Relaxed surfaces of Ni11O12 (P-3m1)

Miller indices refer to the conventional cell with roughly a = 5.8 Å, c = 7.2 Å. A slab's termination, or an adsorbate's site, needn't be the most stable one. Unless it was free, the lattice is the bulk crystal's, which may come from another functional.

A (0001) slab (22 Ni and 24 O atoms, net moment 4.8 μB), relaxed in r2SCAN with the first 19 atoms held:
46
Lattice="5.8507 0 0 -2.9254 5.0669 0 0 0 28.1584" pbc="T T F"
O 1.564 0.903 11.573
O 4.287 0.903 11.573
O 2.925 3.261 11.573
O 0 3.378 11.669
Ni 2.925 0 12.85
Ni -1.463 2.533 12.85
Ni 1.463 2.533 12.85
O 2.925 1.689 14.031
O 0 1.806 14.127
O -1.361 4.164 14.127
O 1.361 4.164 14.127
Ni 1.434 0.828 15.169
Ni 4.417 0.828 15.169
Ni 2.925 3.411 15.169
Ni 0 3.378 15.265
O 0 0 16.419
O 2.925 0 16.419
O -1.463 2.533 16.419
O 1.463 2.533 16.419
O 0 1.559 7.184
O -1.575 4.288 7.184
O 1.575 4.288 7.184
Ni 0 3.378 7.86
Ni 1.407 0.812 8.09
Ni 4.444 0.812 8.09
Ni 2.925 3.442 8.09
O 2.925 0.114 9.136
O 1.561 2.476 9.136
O 4.289 2.476 9.136
O 0 0 9.455
Ni 2.925 1.689 10.419
Ni 0 1.666 10.564
Ni -1.482 4.234 10.564
Ni 1.482 4.234 10.564
Ni 0 1.658 17.648
Ni 2.925 1.689 17.578
Ni -1.489 4.238 17.648
Ni 1.489 4.238 17.648
O 1.489 0.86 18.753
O 4.361 0.86 18.753
O 2.925 3.347 18.753
O 0 3.378 19.051
Ni 2.925 0.102 19.936
Ni 1.551 2.482 19.936
Ni 4.3 2.482 19.936
O 2.925 1.689 20.963
